Relaxed structures: P42/mnm RuO2(110) on P4/nmm InBi(001)

5 cells of RuO2(110) on 4 of InBi(001), with [1-11] along [110]; the film is strained by −1.0% and −2.6% in the plane and +0.7% along its normal. The learned potential PET-MAD placed the film on the substrate, for up to three pairs of terminations. DFT then relaxed up to 6 Å on each side of the interface, with the rest of the substrate held and the rest of the film rigid, and the same atoms of each slab alone.

The interface (24 Bi, 24 In, 80 O and 40 Ru atoms), relaxed in r2SCAN+rVV10:
168
Lattice="4.8673 4.8673 0 -9.7347 9.7347 0 0 0 40.96" pbc="T T F"
Bi 0.013 2.441 6.772
Bi -4.854 7.308 6.772
Bi 0.013 7.308 6.772
Bi -4.854 12.176 6.772
In 0.003 0.005 8.562
In -2.421 2.437 8.559
In -4.865 4.872 8.562
In 0.003 4.872 8.562
In -7.288 7.305 8.559
In -2.421 7.305 8.559
In -4.865 9.74 8.562
In -7.288 12.172 8.559
Bi -2.435 4.871 10.444
Bi 2.433 4.871 10.444
Bi -7.302 9.739 10.444
Bi -2.435 9.739 10.444
Bi 0 2.434 11.768
Bi -4.867 7.301 11.768
Bi 0 7.301 11.768
Bi -4.867 12.168 11.768
In 0 0 13.666
In -2.434 2.434 13.666
In 2.434 2.434 13.666
In -4.867 4.867 13.666
In 0 4.867 13.666
In -7.301 7.301 13.666
In -2.434 7.301 13.666
In -4.867 9.735 13.666
Bi -2.434 4.867 15.563
Bi 2.434 4.867 15.563
Bi -7.301 9.735 15.563
Bi -2.434 9.735 15.563
Bi -0.085 2.478 16.96
Bi -5.031 6.941 17.663
Bi 0.793 7.809 17.698
Bi -4.631 11.996 17.796
In -2.193 7.613 17.916
In -7.362 11.253 18.3
In 0.684 4.965 18.394
In 3.836 4.919 18.708
In -4.426 5.023 19.95
In -2.012 2.574 20.168
In -5.65 8.409 20.16
Bi -1.355 5.636 20.565
Bi -2.253 8.956 20.591
Bi -8.366 9.62 20.606
In -4.016 11.406 20.699
Bi 1.298 3.275 20.823
O 2.993 3.979 22.015
O -3.767 5.02 22.015
O 2.027 6.908 22.026
O -4.769 7.952 22.024
O -5.649 10.829 21.997
O -0.209 7.783 23.242
O -0.52 1.206 23.252
Ru -3.294 3.526 23.299
O -1.503 4.101 23.299
O 0.77 4.888 23.324
Ru 2.557 5.478 23.312
Ru -0.855 5.955 23.318
Ru -4.256 6.459 23.309
O -2.479 7.047 23.311
O -6.998 8.763 23.329
Ru -1.82 8.879 23.331
O -1.176 10.717 23.271
Ru -6.19 12.279 23.346
O -4.415 12.893 23.321
O 1.77 1.941 23.359
Ru 0.121 3.032 23.352
Ru -5.216 9.378 23.351
Ru -8.627 9.852 23.365
O -3.441 9.975 23.363
Ru -2.78 11.805 23.369
O -3.779 4.99 24.54
O 3.05 4.025 24.556
O 2.071 6.943 24.552
O -4.747 7.898 24.572
O -5.697 10.831 24.582
O 0.12 3.038 25.298
O -0.852 5.965 25.285
O -1.804 8.883 25.292
O -8.652 9.854 25.308
O -2.796 11.805 25.299
Ru 0.617 1.582 26.519
O -2.147 3.904 26.497
Ru 3.045 4.018 26.493
Ru -0.361 4.508 26.514
Ru -3.775 4.987 26.487
O 1.423 5.107 26.498
O 3.695 5.85 26.501
O -5.396 6.075 26.502
O -3.124 6.817 26.503
Ru 2.073 6.94 26.493
Ru -1.341 7.421 26.509
Ru -4.748 7.904 26.502
O 0.448 8.022 26.493
Ru -8.153 8.398 26.52
O -6.367 8.997 26.502
O -4.096 9.736 26.511
Ru -2.314 10.334 26.515
Ru -5.716 10.829 26.507
O -7.336 11.921 26.503
O -5.07 12.662 26.508
O 0.124 3.042 27.759
O -0.849 5.962 27.759
O -1.822 8.883 27.759
O -8.637 9.856 27.759
O -2.796 11.803 27.759
O 3.042 4.015 28.449
O -3.772 4.989 28.449
O 2.068 6.935 28.449
O -4.746 7.909 28.449
O -5.719 10.829 28.449
O -0.518 1.207 29.696
O 1.733 1.956 29.702
Ru 0.12 3.042 29.718
Ru -3.286 3.527 29.679
O -1.491 4.128 29.696
O 0.759 4.877 29.702
Ru 2.555 5.474 29.679
Ru -0.853 5.962 29.718
Ru -4.26 6.448 29.679
O -2.465 7.048 29.696
O -0.214 7.797 29.702
O -7.029 8.77 29.702
Ru -1.827 8.882 29.718
Ru -5.233 9.368 29.679
Ru -8.641 9.856 29.718
O -3.438 9.968 29.696
O -1.188 10.717 29.702
Ru -2.8 11.803 29.718
Ru -6.207 12.289 29.679
O -4.411 12.889 29.696
O 3.045 4.016 30.902
O -3.77 4.989 30.902
O 2.071 6.936 30.902
O -4.743 7.909 30.902
O -5.717 10.83 30.902
O 0.115 3.038 31.662
O -0.859 5.958 31.662
O -1.832 8.878 31.662
O -8.647 9.852 31.662
O -2.806 11.799 31.662
Ru 3.036 4.01 32.779
Ru -3.778 4.984 32.779
Ru 2.063 6.931 32.779
Ru -4.751 7.904 32.779
Ru -5.725 10.825 32.779
O -2.175 3.896 32.928
O 1.435 5.1 32.916
O 3.666 5.843 32.928
O -5.38 6.073 32.916
O -3.149 6.816 32.928
O 0.461 8.02 32.916
O -6.353 8.993 32.916
O -4.122 9.736 32.928
O -7.327 11.914 32.916
O -5.096 12.657 32.928
Ru 0.602 1.58 32.96
Ru -0.372 4.5 32.96
Ru -1.345 7.42 32.96
Ru -8.16 8.394 32.96
Ru -2.319 10.341 32.96
O 0.122 3.043 34.082
O -0.851 5.963 34.082
O -1.825 8.884 34.082
O -8.639 9.857 34.082
O -2.798 11.804 34.082

The strained slab of P42/mnm RuO2(110) alone (80 O and 40 Ru atoms), relaxed in r2SCAN+rVV10:
120
Lattice="4.8673 4.8673 0 -9.7347 9.7347 0 0 0 25.6" pbc="T T F"
O 3.065 3.961 6.824
O -3.749 4.934 6.823
O 2.091 6.881 6.824
O -4.723 7.854 6.824
O -5.696 10.775 6.824
Ru -3.267 3.473 7.924
Ru 2.574 5.42 7.924
Ru -4.24 6.393 7.924
Ru -5.214 9.313 7.924
Ru -6.187 12.234 7.924
O -0.49 1.161 8.001
O 1.746 1.889 7.996
O -1.464 4.082 8.001
O 0.772 4.81 7.997
O -2.437 7.002 8.001
O -0.201 7.73 7.997
O -7.016 8.704 7.996
O -3.411 9.922 8
O -1.175 10.651 7.996
O -4.384 12.843 8
Ru 0.141 2.986 8.143
Ru -0.833 5.906 8.143
Ru -1.806 8.826 8.143
Ru -8.621 9.8 8.143
Ru -2.78 11.747 8.143
O 3.062 3.96 9.246
O -3.752 4.933 9.246
O 2.088 6.88 9.246
O -4.726 7.854 9.246
O -5.699 10.774 9.246
O 0.144 2.987 10.008
O -0.83 5.907 10.008
O -1.803 8.828 10.008
O -8.618 9.801 10.008
O -2.777 11.748 10.008
Ru 0.63 1.526 11.236
O -2.133 3.845 11.195
Ru 3.064 3.96 11.175
Ru -0.343 4.447 11.236
Ru -3.751 4.934 11.175
O 1.446 5.049 11.194
O 3.708 5.792 11.194
O -5.369 6.023 11.194
O -3.106 6.765 11.194
Ru 2.09 6.881 11.175
Ru -1.317 7.367 11.236
Ru -4.724 7.854 11.175
O 0.472 7.97 11.194
Ru -8.131 8.341 11.236
O -6.342 8.943 11.194
O -4.08 9.686 11.195
Ru -2.29 10.288 11.236
Ru -5.697 10.775 11.175
O -7.316 11.863 11.194
O -5.053 12.606 11.194
O 0.144 2.987 12.456
O -0.83 5.907 12.456
O -1.803 8.828 12.456
O -8.617 9.801 12.456
O -2.776 11.748 12.456
O 3.061 3.96 13.146
O -3.753 4.934 13.146
O 2.088 6.88 13.146
O -4.726 7.854 13.146
O -5.7 10.774 13.146
O -0.498 1.152 14.394
O 1.752 1.901 14.399
Ru 0.14 2.987 14.415
Ru -3.267 3.473 14.376
O -1.472 4.073 14.394
O 0.779 4.822 14.399
Ru 2.574 5.419 14.376
Ru -0.834 5.907 14.415
Ru -4.24 6.393 14.376
O -2.445 6.993 14.394
O -0.195 7.742 14.399
O -7.009 8.716 14.399
Ru -1.807 8.828 14.415
Ru -5.214 9.313 14.376
Ru -8.621 9.801 14.415
O -3.418 9.914 14.394
O -1.168 10.662 14.399
Ru -2.781 11.748 14.415
Ru -6.187 12.234 14.376
O -4.392 12.834 14.394
O 3.064 3.961 15.6
O -3.75 4.934 15.6
O 2.091 6.881 15.6
O -4.724 7.854 15.6
O -5.697 10.775 15.6
O 0.134 2.983 16.36
O -0.839 5.903 16.36
O -1.813 8.824 16.36
O -8.627 9.797 16.36
O -2.786 11.744 16.36
Ru 3.056 3.955 17.476
Ru -3.758 4.929 17.476
Ru 2.082 6.876 17.476
Ru -4.732 7.849 17.476
Ru -5.705 10.77 17.476
O -2.156 3.841 17.625
O 1.454 5.045 17.613
O 3.685 5.788 17.625
O -5.36 6.018 17.613
O -3.129 6.761 17.625
O 0.481 7.965 17.613
O -6.333 8.939 17.613
O -4.103 9.682 17.625
O -7.307 11.859 17.613
O -5.076 12.602 17.625
Ru 0.621 1.525 17.658
Ru -0.352 4.445 17.658
Ru -1.326 7.365 17.658
Ru -8.14 8.339 17.658
Ru -2.299 10.286 17.658
O 0.142 2.988 18.779
O -0.832 5.908 18.779
O -1.805 8.829 18.779
O -8.619 9.802 18.779
O -2.778 11.749 18.779
